Relaxed structures from a DFT study of Ti on Te's site in free-standing monolayer 2H-MoTe2

They can include metastable forms and reference structures, such as a clean host or a free molecule. Learned potentials proposed many of the starting structures, and made any amorphous part.

A slab (Mo81Te161Ti, charge +1, net moment 1 μB), relaxed in r2SCAN+rVV10:
243
Lattice="31.8562 0 0 -15.9281 27.5883 0 0 0 20" pbc="T T F"
Te 0.004 2.046 8.011
Te 28.302 2.031 8.23
Te -1.772 5.152 8.195
Te -14.114 26.541 8.191
Te 14.126 26.551 8.215
Te 3.52 2.054 8.265
Te 7.07 2.054 8.342
Te 24.784 2.055 8.349
Te 1.771 5.091 8.256
Te 5.307 5.107 8.334
Te 26.541 5.109 8.314
Te -3.549 8.177 8.324
Te 0.006 8.197 8.297
Te 3.545 8.163 8.338
Te 1.778 11.245 8.349
Te -1.772 11.25 8.339
Te -12.39 23.493 8.326
Te -8.841 23.495 8.342
Te 12.398 23.498 8.343
Te 15.926 23.493 8.306
Te -10.594 26.561 8.298
Te 10.597 26.556 8.309
Te 14.156 2.05 8.395
Te 17.699 2.049 8.395
Te 21.24 2.05 8.38
Te 10.613 2.051 8.38
Te 8.846 5.112 8.374
Te 12.386 5.112 8.394
Te 15.925 5.111 8.399
Te 19.464 5.111 8.391
Te 23.002 5.111 8.365
Te 7.081 8.17 8.372
Te 10.618 8.173 8.393
Te 14.155 8.173 8.4
Te 17.693 8.174 8.397
Te 21.23 8.174 8.382
Te 24.768 8.174 8.355
Te -5.315 11.239 8.359
Te 5.314 11.232 8.376
Te 8.851 11.235 8.391
Te 12.387 11.236 8.399
Te 15.924 11.236 8.398
Te 19.462 11.237 8.39
Te 23.001 11.238 8.377
Te -7.083 14.304 8.375
Te -3.541 14.308 8.367
Te 0.004 14.31 8.367
Te 3.546 14.305 8.377
Te 7.083 14.3 8.39
Te 10.62 14.3 8.395
Te 14.156 14.299 8.394
Te 17.694 14.3 8.389
Te 21.233 14.302 8.382
Te -8.852 17.368 8.375
Te -5.31 17.371 8.375
Te -1.767 17.374 8.378
Te 1.775 17.373 8.383
Te 5.315 17.37 8.388
Te 8.853 17.367 8.39
Te 12.389 17.365 8.385
Te 15.925 17.362 8.377
Te 19.464 17.365 8.375
Te -10.621 20.431 8.359
Te -7.077 20.434 8.369
Te -3.536 20.438 8.379
Te 0.005 20.44 8.386
Te 3.545 20.438 8.388
Te 7.084 20.435 8.385
Te 10.623 20.433 8.373
Te 14.157 20.428 8.359
Te 17.695 20.427 8.351
Te -5.304 23.504 8.371
Te -1.765 23.506 8.386
Te 1.774 23.506 8.39
Te 5.312 23.504 8.382
Te 8.849 23.497 8.362
Te -7.071 26.572 8.356
Te -3.537 26.573 8.382
Te 0.002 26.573 8.393
Te 3.542 26.573 8.389
Te 7.077 26.571 8.365
Mo 0.021 0.105 9.899
Mo -1.642 3.036 9.915
Mo 3.504 -0.001 10.036
Mo 28.339 0.009 10.046
Mo 1.586 2.977 9.991
Mo -0.016 6.094 10.033
Mo 7.058 0.008 10.127
Mo 24.806 0.008 10.135
Mo 5.253 3.059 10.108
Mo 26.612 3.073 10.099
Mo -3.509 6.087 10.081
Mo 3.502 6.088 10.105
Mo 24.796 6.123 10.142
Mo -1.767 9.183 10.11
Mo 1.768 9.177 10.122
Mo 26.551 9.18 10.141
Mo -0.001 12.249 10.145
Mo -3.536 12.251 10.15
Mo 15.93 21.476 10.136
Mo 19.456 21.468 10.139
Mo -10.628 24.535 10.112
Mo -7.091 24.528 10.15
Mo 10.638 24.543 10.131
Mo -14.187 24.57 10.077
Mo 14.197 24.571 10.091
Mo 10.607 0.004 10.168
Mo 14.155 0.004 10.185
Mo 17.703 0.005 10.187
Mo 21.253 0.008 10.173
Mo 8.82 3.065 10.162
Mo 12.377 3.068 10.185
Mo 15.928 3.068 10.192
Mo 19.479 3.068 10.184
Mo 23.03 3.071 10.16
Mo 7.056 6.119 10.157
Mo 10.606 6.127 10.184
Mo 14.153 6.13 10.194
Mo 17.699 6.131 10.192
Mo 21.247 6.131 10.176
Mo 5.296 9.172 10.158
Mo 8.839 9.187 10.182
Mo 12.382 9.192 10.193
Mo 15.926 9.195 10.195
Mo 19.469 9.194 10.186
Mo 23.012 9.189 10.167
Mo -7.077 12.254 10.165
Mo 3.537 12.25 10.162
Mo 7.075 12.251 10.18
Mo 10.616 12.257 10.191
Mo 14.156 12.26 10.193
Mo 17.697 12.26 10.189
Mo 21.237 12.259 10.179
Mo -8.851 15.326 10.172
Mo -5.31 15.323 10.167
Mo -1.769 15.322 10.164
Mo 1.772 15.321 10.17
Mo 5.311 15.322 10.18
Mo 8.851 15.325 10.187
Mo 12.389 15.327 10.187
Mo 15.927 15.328 10.183
Mo 19.465 15.328 10.178
Mo -10.624 18.398 10.164
Mo -7.083 18.394 10.167
Mo -3.541 18.392 10.172
Mo 0.002 18.391 10.176
Mo 3.545 18.392 10.181
Mo 7.086 18.394 10.183
Mo 10.626 18.399 10.178
Mo 14.163 18.399 10.17
Mo 17.693 18.398 10.164
Mo -8.858 21.465 10.151
Mo -5.314 21.461 10.167
Mo -1.77 21.46 10.178
Mo 1.775 21.461 10.183
Mo 5.319 21.463 10.18
Mo 8.864 21.466 10.169
Mo 12.403 21.47 10.153
Mo -3.544 24.528 10.174
Mo 0.003 24.528 10.184
Mo 3.55 24.529 10.182
Mo 7.096 24.532 10.164
Ti -0.27 1.848 11.719
Te 3.377 2.024 11.837
Te 28.484 2.041 11.839
Te -1.694 4.996 11.826
Te 1.672 4.989 11.842
Te -14.225 26.689 11.821
Te 14.235 26.697 11.835
Te 7.013 2.043 11.927
Te 24.846 2.058 11.919
Te 5.258 5.082 11.922
Te 26.593 5.099 11.908
Te -3.514 8.124 11.899
Te -0.006 8.116 11.877
Te 3.506 8.121 11.923
Te 24.795 8.161 11.946
Te -5.298 11.219 11.945
Te -1.767 11.209 11.93
Te 1.761 11.208 11.937
Te -10.633 20.455 11.945
Te 14.171 20.458 11.949
Te 17.694 20.457 11.942
Te -12.423 23.549 11.896
Te -8.876 23.518 11.933
Te 8.881 23.522 11.948
Te 12.435 23.549 11.911
Te 15.939 23.542 11.903
Te -10.672 26.59 11.884
Te -7.112 26.575 11.941
Te 10.673 26.596 11.903
Te 10.589 2.044 11.964
Te 14.149 2.046 11.981
Te 17.706 2.048 11.982
Te 21.266 2.05 11.967
Te 8.819 5.1 11.963
Te 12.375 5.107 11.983
Te 15.927 5.11 11.987
Te 19.481 5.111 11.978
Te 23.035 5.109 11.955
Te 7.056 8.155 11.962
Te 10.605 8.167 11.982
Te 14.154 8.173 11.989
Te 17.702 8.174 11.986
Te 21.249 8.172 11.972
Te 5.295 11.215 11.959
Te 8.839 11.23 11.98
Te 12.384 11.237 11.988
Te 15.928 11.24 11.987
Te 19.472 11.239 11.979
Te 23.015 11.233 11.965
Te -7.077 14.299 11.962
Te -3.538 14.291 11.954
Te -0.002 14.286 11.953
Te 3.536 14.29 11.965
Te 7.076 14.297 11.976
Te 10.618 14.304 11.983
Te 14.16 14.309 11.983
Te 17.699 14.309 11.978
Te 21.239 14.306 11.971
Te -8.854 17.376 11.962
Te -5.313 17.368 11.962
Te -1.771 17.363 11.965
Te 1.77 17.364 11.969
Te 5.313 17.368 11.975
Te 8.856 17.375 11.977
Te 12.396 17.38 11.973
Te 15.931 17.381 11.968
Te 19.465 17.381 11.963
Te -7.092 20.444 11.955
Te -3.546 20.437 11.966
Te 0 20.435 11.973
Te 3.548 20.439 11.975
Te 7.095 20.445 11.97
Te 10.638 20.455 11.962
Te -5.327 23.509 11.957
Te -1.775 23.505 11.972
Te 1.777 23.506 11.977
Te 5.329 23.512 11.969
Te -3.555 26.57 11.97
Te 0 26.571 11.98
Te 3.556 26.574 11.974
Te 7.115 26.582 11.951

A slab (Mo36Te71Ti), relaxed in rev-vdW-DF2:
108
Lattice="21.2289 0 0 -10.6145 18.3848 0 0 0 20" pbc="T T F"
Te 0 2.043 8.033
Te 3.56 2.024 8.226
Te 17.669 2.024 8.227
Te -1.764 5.135 8.227
Te 1.764 5.135 8.226
Te -8.818 17.354 8.226
Te 8.818 17.354 8.226
Te 7.077 2.046 8.326
Te 10.615 2.047 8.342
Te 14.152 2.046 8.326
Te 5.305 5.106 8.31
Te 8.846 5.108 8.342
Te 12.384 5.108 8.342
Te 15.924 5.105 8.311
Te -3.541 8.17 8.326
Te 0 8.201 8.292
Te 3.541 8.17 8.326
Te 7.077 8.171 8.342
Te 10.615 8.171 8.347
Te 14.152 8.17 8.342
Te -5.311 11.233 8.342
Te -1.773 11.242 8.329
Te 1.773 11.242 8.329
Te 5.311 11.233 8.342
Te 8.846 11.235 8.342
Te 12.383 11.235 8.342
Te -7.079 14.297 8.326
Te -3.534 14.293 8.329
Te 0 14.299 8.335
Te 3.534 14.293 8.329
Te 7.079 14.297 8.326
Te 10.615 14.302 8.31
Te -5.281 17.348 8.292
Te 5.281 17.348 8.292
Te -1.761 17.363 8.329
Te 1.761 17.363 8.329
Mo 0 0.121 9.959
Mo -1.664 3.003 9.96
Mo 1.664 3.003 9.959
Mo 3.535 0.002 10.054
Mo 10.615 0 10.146
Mo 17.694 0.002 10.054
Mo 5.264 3.058 10.101
Mo 8.837 3.064 10.148
Mo 12.392 3.064 10.148
Mo 15.965 3.058 10.101
Mo -3.511 6.093 10.101
Mo 0 6.125 10.054
Mo 3.512 6.094 10.101
Mo 7.064 6.121 10.143
Mo 14.165 6.121 10.144
Mo -5.303 9.185 10.148
Mo -1.764 9.188 10.126
Mo 1.764 9.188 10.126
Mo 5.303 9.185 10.148
Mo -7.081 12.264 10.148
Mo -3.539 12.256 10.146
Mo 0 12.254 10.142
Mo 3.539 12.256 10.146
Mo 7.081 12.264 10.148
Mo 10.615 12.271 10.143
Mo -5.308 15.327 10.126
Mo -1.771 15.322 10.142
Mo 1.771 15.322 10.142
Mo 5.308 15.327 10.126
Mo -8.862 15.361 10.101
Mo 8.862 15.361 10.101
Mo -3.544 18.382 10.126
Mo 3.544 18.382 10.126
Mo 10.615 6.128 10.156
Mo 8.845 9.193 10.156
Mo 12.384 9.193 10.156
Ti 0.001 2.041 11.685
Te 3.403 2.031 11.857
Te 7.029 2.045 11.93
Te 14.2 2.045 11.931
Te 17.827 2.031 11.858
Te -1.691 4.995 11.858
Te 1.691 4.995 11.857
Te 5.271 5.086 11.927
Te 15.958 5.086 11.928
Te -3.516 8.129 11.931
Te 0 8.134 11.913
Te 3.516 8.129 11.93
Te -1.768 11.223 11.948
Te 1.768 11.223 11.948
Te -7.101 14.339 11.93
Te -3.548 14.306 11.948
Te 0 14.299 11.95
Te 3.548 14.306 11.948
Te 7.102 14.339 11.93
Te 10.615 14.341 11.927
Te -5.34 17.382 11.913
Te -1.78 17.369 11.948
Te 1.78 17.369 11.948
Te 5.34 17.382 11.913
Te -8.903 17.487 11.857
Te 8.903 17.487 11.857
Te 10.614 2.044 11.955
Te 8.834 5.103 11.959
Te 12.395 5.103 11.959
Te 7.067 8.163 11.959
Te 10.614 8.171 11.967
Te 14.162 8.163 11.959
Te -5.308 11.235 11.955
Te 5.308 11.235 11.955
Te 8.848 11.247 11.959
Te 12.381 11.247 11.959

A slab (Mo81Te161Ti), relaxed in r2SCAN+rVV10:
243
Lattice="31.8562 0 0 -15.9281 27.5883 0 0 0 20" pbc="T T F"
Te -0.001 2.044 8.032
Te 3.565 2.022 8.215
Te 28.292 2.022 8.218
Te -1.764 5.141 8.218
Te 1.763 5.142 8.216
Te -14.126 26.556 8.214
Te 14.125 26.556 8.215
Te 7.079 2.046 8.326
Te 24.777 2.046 8.328
Te 5.305 5.107 8.308
Te 8.848 5.109 8.35
Te 26.551 5.107 8.31
Te -3.542 8.173 8.328
Te 0 8.21 8.29
Te 3.541 8.173 8.326
Te 7.079 8.173 8.35
Te -1.774 11.252 8.341
Te 1.773 11.252 8.341
Te 14.159 20.437 8.349
Te 17.697 20.437 8.349
Te -12.39 23.5 8.325
Te -8.839 23.492 8.34
Te 8.84 23.492 8.341
Te 12.39 23.5 8.326
Te 15.928 23.506 8.308
Te -10.588 26.549 8.289
Te 10.588 26.549 8.29
Te -7.066 26.563 8.34
Te 7.066 26.564 8.341
Te 10.619 2.046 8.358
Te 14.158 2.046 8.372
Te 17.698 2.046 8.373
Te 21.238 2.046 8.359
Te 12.388 5.11 8.371
Te 15.928 5.11 8.376
Te 19.469 5.11 8.371
Te 23.009 5.109 8.351
Te 10.619 8.174 8.368
Te 14.158 8.175 8.378
Te 17.698 8.175 8.378
Te 21.238 8.174 8.369
Te 24.778 8.173 8.352
Te -5.311 11.238 8.359
Te 5.311 11.238 8.358
Te 8.849 11.238 8.37
Te 12.389 11.239 8.378
Te 15.928 11.24 8.38
Te 19.468 11.239 8.378
Te 23.007 11.238 8.371
Te -7.081 14.304 8.373
Te -3.542 14.308 8.365
Te 0 14.312 8.361
Te 3.542 14.308 8.365
Te 7.081 14.304 8.372
Te 10.62 14.304 8.376
Te 14.159 14.305 8.378
Te 17.698 14.305 8.378
Te 21.237 14.304 8.376
Te -8.85 17.369 8.372
Te -5.31 17.37 8.372
Te -1.77 17.372 8.37
Te 1.77 17.372 8.37
Te 5.31 17.37 8.371
Te 8.851 17.37 8.372
Te 12.39 17.371 8.37
Te 15.928 17.37 8.368
Te 19.466 17.37 8.37
Te -10.62 20.435 8.358
Te -7.077 20.432 8.365
Te -3.538 20.434 8.37
Te 0 20.436 8.372
Te 3.538 20.435 8.37
Te 7.077 20.432 8.365
Te 10.62 20.435 8.358
Te -5.303 23.498 8.36
Te -1.768 23.501 8.37
Te 1.768 23.501 8.37
Te 5.304 23.498 8.361
Te -3.535 26.567 8.365
Te 0 26.568 8.372
Te 3.536 26.567 8.365
Mo 0 0.112 9.927
Mo -1.671 3.008 9.931
Mo 1.673 3.008 9.928
Mo 3.538 0.001 10.031
Mo 28.318 0.002 10.033
Mo 0 6.129 10.033
Mo 7.07 -0.002 10.112
Mo 10.612 0.001 10.149
Mo 24.786 -0.002 10.113
Mo 5.261 3.058 10.082
Mo 8.832 3.064 10.139
Mo 23.025 3.064 10.141
Mo 26.595 3.059 10.084
Mo -3.509 6.092 10.084
Mo 3.509 6.092 10.082
Mo 7.06 6.119 10.131
Mo 24.796 6.119 10.133
Mo -5.3 9.182 10.141
Mo -1.763 9.189 10.114
Mo 1.763 9.189 10.113
Mo 5.3 9.182 10.139
Mo 0 12.257 10.142
Mo 3.537 12.255 10.15
Mo -12.396 21.473 10.139
Mo -8.853 21.463 10.149
Mo 8.853 21.463 10.15
Mo 12.396 21.473 10.139
Mo 15.928 21.48 10.131
Mo -10.621 24.532 10.112
Mo -7.083 24.525 10.141
Mo 7.083 24.525 10.142
Mo 10.622 24.532 10.113
Mo -14.176 24.569 10.081
Mo 14.176 24.569 10.082
Mo 14.157 0.001 10.164
Mo 17.7 0.001 10.165
Mo 21.244 0.001 10.15
Mo 12.381 3.065 10.161
Mo 15.928 3.066 10.168
Mo 19.476 3.065 10.162
Mo 10.608 6.128 10.158
Mo 14.155 6.13 10.17
Mo 17.701 6.13 10.17
Mo 21.248 6.128 10.159
Mo 8.841 9.188 10.158
Mo 12.384 9.194 10.17
Mo 15.928 9.195 10.174
Mo 19.472 9.194 10.17
Mo 23.015 9.188 10.159
Mo -7.075 12.255 10.162
Mo -3.537 12.255 10.15
Mo 7.075 12.255 10.161
Mo 10.616 12.259 10.169
Mo 14.158 12.262 10.173
Mo 17.698 12.262 10.174
Mo 21.24 12.259 10.17
Mo -8.849 15.327 10.168
Mo -5.309 15.325 10.165
Mo -1.77 15.324 10.16
Mo 1.77 15.324 10.16
Mo 5.309 15.325 10.164
Mo 8.849 15.327 10.168
Mo 12.389 15.33 10.169
Mo 15.928 15.332 10.169
Mo 19.467 15.33 10.169
Mo -10.622 18.399 10.161
Mo -7.081 18.393 10.164
Mo -3.541 18.392 10.165
Mo 0 18.391 10.166
Mo 3.541 18.392 10.165
Mo 7.081 18.393 10.164
Mo 10.622 18.399 10.161
Mo 14.161 18.403 10.158
Mo 17.695 18.403 10.158
Mo -5.311 21.459 10.16
Mo -1.77 21.458 10.165
Mo 1.77 21.458 10.166
Mo 5.312 21.459 10.16
Mo -3.542 24.524 10.16
Mo 0 24.524 10.166
Mo 3.542 24.524 10.16
Ti 0.003 2.04 11.646
Te 3.397 2.029 11.819
Te 28.459 2.029 11.821
Te -1.686 4.992 11.82
Te 1.687 4.992 11.818
Te -14.217 26.697 11.818
Te 14.218 26.697 11.818
Te 7.02 2.045 11.901
Te 10.595 2.044 11.943
Te 21.261 2.044 11.945
Te 24.836 2.044 11.902
Te 5.264 5.082 11.896
Te 8.821 5.101 11.937
Te 23.034 5.101 11.939
Te 26.592 5.083 11.898
Te -3.511 8.123 11.902
Te 0 8.131 11.882
Te 3.511 8.122 11.901
Te 7.059 8.154 11.937
Te 24.798 8.155 11.939
Te -5.298 11.219 11.945
Te -1.765 11.215 11.93
Te 1.765 11.215 11.93
Te 5.298 11.219 11.944
Te 0 14.292 11.948
Te -10.631 20.457 11.943
Te 10.631 20.456 11.943
Te 14.165 20.464 11.937
Te 17.691 20.464 11.937
Te -8.868 23.518 11.929
Te -5.321 23.508 11.947
Te 5.321 23.508 11.948
Te 8.868 23.518 11.929
Te -12.419 23.552 11.9
Te 12.419 23.552 11.901
Te 15.928 23.554 11.895
Te -10.656 26.588 11.88
Te -7.103 26.575 11.929
Te 7.103 26.574 11.93
Te 10.657 26.588 11.882
Te 14.151 2.044 11.958
Te 17.705 2.044 11.959
Te 12.376 5.106 11.956
Te 15.928 5.108 11.963
Te 19.48 5.106 11.957
Te 10.606 8.167 11.956
Te 14.154 8.172 11.965
Te 17.702 8.172 11.965
Te 21.25 8.167 11.957
Te 8.84 11.23 11.956
Te 12.384 11.237 11.965
Te 15.928 11.24 11.968
Te 19.472 11.238 11.965
Te 23.016 11.23 11.957
Te -7.076 14.299 11.958
Te -3.537 14.294 11.952
Te 3.537 14.294 11.952
Te 7.076 14.299 11.958
Te 10.618 14.306 11.963
Te 14.158 14.31 11.965
Te 17.698 14.31 11.965
Te 21.238 14.306 11.963
Te -8.853 17.376 11.958
Te -5.311 17.37 11.959
Te -1.77 17.366 11.958
Te 1.77 17.366 11.958
Te 5.311 17.369 11.959
Te 8.853 17.376 11.958
Te 12.393 17.383 11.956
Te 15.928 17.385 11.956
Te 19.463 17.383 11.956
Te -7.088 20.444 11.951
Te -3.544 20.438 11.957
Te 0 20.436 11.96
Te 3.544 20.438 11.958
Te 7.088 20.444 11.952
Te -1.774 23.504 11.957
Te 1.773 23.504 11.958
Te -3.551 26.57 11.952
Te 0 26.569 11.959
Te 3.55 26.57 11.952

A slab (Mo36Te71Ti, charge -1, net moment 1 μB), relaxed in rev-vdW-DF2:
108
Lattice="21.2289 0 0 -10.6145 18.3848 0 0 0 20" pbc="T T F"
Te 17.61 2.025 8.135
Te -1.792 5.253 8.078
Te -8.718 17.266 8.07
Te 8.793 17.315 8.146
Te 3.513 2.03 8.217
Te 1.746 5.087 8.217
Te -3.551 8.236 8.229
Te -7.023 14.253 8.229
Te 7.064 2.04 8.282
Te 10.599 2.045 8.321
Te 14.127 2.049 8.277
Te 5.267 5.083 8.328
Te 8.819 5.098 8.304
Te 12.363 5.103 8.287
Te 15.925 5.115 8.294
Te 0.008 8.192 8.293
Te 3.531 8.16 8.284
Te 7.056 8.154 8.305
Te 10.594 8.161 8.313
Te 14.142 8.174 8.274
Te -5.293 11.242 8.283
Te 1.782 11.245 8.285
Te 5.303 11.222 8.322
Te 8.832 11.224 8.289
Te 12.38 11.226 8.274
Te -1.75 11.26 8.264
Te -3.504 14.299 8.263
Te 0.02 14.308 8.304
Te 3.546 14.299 8.295
Te 7.073 14.28 8.278
Te 10.624 14.303 8.294
Te -5.279 17.356 8.291
Te -1.753 17.366 8.284
Te 1.771 17.368 8.293
Te 5.297 17.36 8.295
Te -0.103 1.982 8.395
Mo 19.226 3.284 9.893
Mo 10.714 18.075 9.892
Mo 17.726 0.037 10.035
Mo 1.76 3.057 10.032
Mo -0.037 6.078 10.028
Mo -3.486 6.21 10.029
Mo -8.745 15.325 10.029
Mo -7.133 18.372 10.026
Mo 7.105 0.009 10.094
Mo 14.147 0.018 10.098
Mo 5.262 2.994 10.088
Mo 15.939 3.017 10.06
Mo 8.808 3.062 10.117
Mo 12.387 3.074 10.109
Mo 3.455 6.122 10.089
Mo 7.061 6.12 10.118
Mo 10.6 6.106 10.112
Mo 14.128 6.139 10.083
Mo -5.306 9.192 10.079
Mo -1.798 9.226 10.069
Mo 1.791 9.209 10.095
Mo 5.288 9.162 10.118
Mo 8.818 9.193 10.112
Mo 12.387 9.196 10.094
Mo 10.613 12.234 10.084
Mo -7.074 12.255 10.079
Mo -3.51 12.271 10.084
Mo 0.011 12.251 10.098
Mo 3.529 12.266 10.113
Mo 7.087 12.26 10.111
Mo -5.288 15.276 10.068
Mo -1.766 15.329 10.098
Mo 1.792 15.334 10.109
Mo 5.323 15.311 10.099
Mo 8.817 15.365 10.062
Mo 0.004 18.37 10.112
Ti -0.401 1.807 11.24
Te 15.962 5.117 11.822
Te -0.016 8.143 11.836
Te 10.646 14.334 11.823
Te -5.334 17.36 11.836
Te 3.414 1.993 11.886
Te 7.034 2.029 11.923
Te 10.606 2.044 11.907
Te 14.179 2.057 11.908
Te 17.785 2.058 11.869
Te 1.666 5.019 11.888
Te -1.776 5.111 11.867
Te 5.242 5.068 11.877
Te 8.823 5.098 11.93
Te 12.389 5.111 11.918
Te 3.506 8.14 11.923
Te -3.535 8.188 11.892
Te 7.058 8.157 11.93
Te 10.61 8.169 11.901
Te 14.158 8.172 11.898
Te -5.297 11.239 11.88
Te -1.763 11.238 11.904
Te 1.768 11.232 11.921
Te 5.305 11.229 11.909
Te 8.853 11.241 11.919
Te 12.387 11.241 11.899
Te -7.057 14.291 11.892
Te -3.53 14.3 11.904
Te 0.009 14.303 11.9
Te 3.557 14.31 11.921
Te 7.105 14.321 11.91
Te -8.835 17.353 11.871
Te -1.771 17.361 11.92
Te 1.786 17.373 11.922
Te 5.352 17.392 11.865
Te 8.909 17.456 11.859
